Relaxed structures: R-3m NaLuS2(10-14) on Pm-3m SrTiO3(110)

2 cells of NaLuS2(10-14) on 3 of SrTiO3(110), with [1-210] along [001]; the film is strained by +4.6% and +1.0% in the plane and −1.1% along its normal. The learned potential PET-MAD placed the film on the substrate, for up to three pairs of terminations. DFT then relaxed up to 6 Å on each side of the interface, with the rest of the substrate held and the rest of the film rigid, and the same atoms of each slab alone.

The interface (14 Lu, 14 Na, 63 O, 28 S, 21 Sr and 21 Ti atoms), relaxed in r2SCAN+rVV10:
161
Lattice="3.902 0 0 0 16.5547 0 0 0 51.2" pbc="T T F"
O 1.954 4.438 6.9
O 1.954 9.956 6.9
O 1.954 15.475 6.9
O 0.002 2.602 7.805
O 0.002 8.12 7.805
O 0.002 13.638 7.805
Ti 1.952 3.034 7.928
Ti 1.952 8.552 7.928
Ti 1.952 14.07 7.928
Sr 0.001 0.075 7.982
Sr 0.001 5.593 7.982
Sr 0.001 11.111 7.982
O 1.952 1.203 9.218
O 1.952 6.721 9.218
O 1.952 12.239 9.218
O 1.95 3.964 9.478
O 1.95 9.482 9.478
O 1.95 15.001 9.478
Ti 1.953 0.065 10.706
O 0 5.502 10.713
Ti 1.953 5.583 10.706
O 0 11.02 10.713
Ti 1.953 11.102 10.706
O 0 16.538 10.713
Sr 0.001 2.793 10.752
Sr 0.001 8.312 10.752
Sr 0.001 13.83 10.752
O 1.951 1.38 12.098
O 1.951 4.139 12.098
O 1.951 6.898 12.098
O 1.951 9.657 12.098
O 1.951 12.416 12.098
O 1.951 15.175 12.098
Sr 0 0 13.478
O 0 2.759 13.478
Ti 1.951 2.759 13.478
Sr 0 5.518 13.478
O 0 8.277 13.478
Ti 1.951 8.277 13.478
Sr 0 11.037 13.478
O 0 13.796 13.478
Ti 1.951 13.796 13.478
O 1.951 1.38 14.857
O 1.951 4.139 14.857
O 1.951 6.898 14.857
O 1.951 9.657 14.857
O 1.951 12.416 14.857
O 1.951 15.175 14.857
O 0 0 16.237
Ti 1.951 0 16.237
Sr 0 2.759 16.237
O 0 5.518 16.237
Ti 1.951 5.518 16.237
Sr 0 8.277 16.237
O 0 11.037 16.237
Ti 1.951 11.037 16.237
Sr 0 13.796 16.237
O 1.951 1.38 17.616
O 1.951 4.139 17.616
O 1.951 6.898 17.616
O 1.951 9.657 17.616
O 1.951 12.416 17.616
O 1.951 15.175 17.616
Sr 0 0 18.996
O 0 2.759 18.996
Ti 1.951 2.759 18.996
Sr 0 5.518 18.996
O 0 8.277 18.996
Ti 1.951 8.277 18.996
Sr 0 11.037 18.996
O 0 13.796 18.996
Ti 1.951 13.796 18.996
O 1.955 4.176 20.285
O 1.951 9.711 20.298
O 1.951 15.197 20.307
O 1.951 1.4 20.447
O 1.955 6.955 20.468
O 1.951 12.475 20.498
Sr 3.898 8.323 21.594
Sr 3.899 2.767 21.686
O 0.009 5.505 21.699
Sr 3.902 13.787 21.707
O 0 16.477 21.739
Ti 1.951 0.014 21.753
Ti 1.919 5.506 21.778
O 0.001 11.033 21.764
Ti 1.946 11.084 21.831
O 1.953 3.852 22.849
O 1.951 9.402 22.889
O 1.951 14.877 22.955
O 1.952 1.048 23.305
O 1.956 6.433 23.433
O 1.95 12.05 23.468
O 0.002 8.054 24.203
Ti 1.947 8.206 24.225
O 0.001 2.625 24.285
Ti 1.95 2.87 24.366
Sr 0.001 0.029 24.529
Ti 1.953 13.93 24.471
O 3.901 13.601 24.558
Sr 3.901 5.453 24.82
Sr 3.901 10.783 24.757
O 1.951 4.149 25.581
O 1.952 15.38 25.596
O 1.954 9.254 25.682
S 0.002 1.365 27.293
S 0.004 6.693 27.627
Lu 1.955 8.629 27.741
Lu 1.953 16.102 27.675
Na 1.952 3.644 27.758
S 0.003 10.442 27.82
S 0.002 14.319 27.941
Na 1.954 12.351 28.069
Na 0.003 1.995 30.425
Lu 0.004 6.333 30.395
S 1.955 8.175 30.42
S 1.954 16.382 30.372
S 1.955 4.426 30.476
Na 0.004 10.434 30.572
Lu 0.003 14.525 30.552
S 1.954 12.669 30.669
Na 1.955 0.184 33.234
Lu 1.955 4.319 33.234
S 0.005 6.216 33.167
Na 1.955 8.461 33.234
Lu 1.955 12.596 33.234
S 0.005 14.493 33.167
S 0.003 2.424 33.302
S 0.003 10.702 33.302
S 1.956 4.243 35.902
S 1.956 12.52 35.902
S 1.954 0.451 36.038
Lu 0.004 2.346 35.97
Na 0.004 6.489 35.97
S 1.954 8.729 36.038
Lu 0.004 10.624 35.97
Na 0.004 14.766 35.97
S 0.005 2.27 38.638
S 0.005 10.547 38.638
Lu 1.955 0.373 38.705
Na 1.955 4.516 38.705
Lu 1.955 8.651 38.705
Na 1.955 12.793 38.705
S 0.003 6.756 38.773
S 0.003 15.033 38.773
S 1.956 0.296 41.383
S 1.954 4.803 41.437
S 1.956 8.574 41.383
S 1.954 13.08 41.437
Na 0.003 2.528 41.474
Lu 0.004 6.713 41.462
Na 0.003 10.805 41.474
Lu 0.004 14.99 41.462
Lu 1.955 4.613 43.994
Lu 1.955 12.89 43.994
S 0.007 6.52 44.117
S 0.007 14.797 44.117
Na 1.959 0.624 44.202
Na 1.959 8.901 44.202
S 0.004 2.865 44.287
S 0.004 11.142 44.287

The strained slab of R-3m NaLuS2(10-14) alone (14 Lu, 14 Na and 28 S atoms), relaxed in r2SCAN+rVV10:
56
Lattice="3.902 0 0 0 16.5547 0 0 0 30.24" pbc="T T F"
S 0.006 1.784 6.809
S 0.005 10.061 6.808
Na 1.96 4.02 6.883
Na 1.959 12.298 6.883
S 0.005 6.433 6.97
S 0.006 14.711 6.97
Lu 1.957 0.038 7.106
Lu 1.956 8.315 7.106
Na 0.006 2.146 9.621
Lu 0.005 6.236 9.635
Na 0.006 10.422 9.62
Lu 0.006 14.513 9.635
S 1.956 4.388 9.71
S 1.956 8.13 9.655
S 1.957 12.665 9.71
S 1.957 16.407 9.655
S 0.006 6.192 12.318
S 0.006 14.47 12.318
Na 1.956 0.161 12.386
Lu 1.956 4.296 12.385
Na 1.956 8.438 12.386
Lu 1.956 12.573 12.385
S 0.004 2.401 12.453
S 0.004 10.678 12.453
Lu 0.005 2.323 15.121
S 1.957 4.22 15.054
Na 0.005 6.465 15.121
Lu 0.005 10.6 15.121
S 1.957 12.497 15.054
Na 0.005 14.743 15.121
S 1.955 0.428 15.189
S 1.955 8.706 15.189
S 0.006 2.247 17.789
S 0.006 10.524 17.789
Lu 1.956 0.35 17.856
Na 1.956 4.492 17.856
S 0.004 6.733 17.924
Lu 1.956 8.628 17.856
Na 1.956 12.77 17.856
S 0.004 15.01 17.924
S 1.956 0.273 20.534
S 1.956 8.55 20.534
Na 0.004 2.505 20.625
S 1.955 4.78 20.588
Lu 0.005 6.69 20.613
Na 0.004 10.782 20.625
S 1.955 13.057 20.588
Lu 0.005 14.967 20.613
Lu 1.956 4.59 23.145
Lu 1.956 12.867 23.145
S 0.008 6.497 23.268
S 0.008 14.774 23.268
Na 1.959 0.601 23.353
S 0.005 2.842 23.438
Na 1.959 8.878 23.353
S 0.005 11.119 23.438
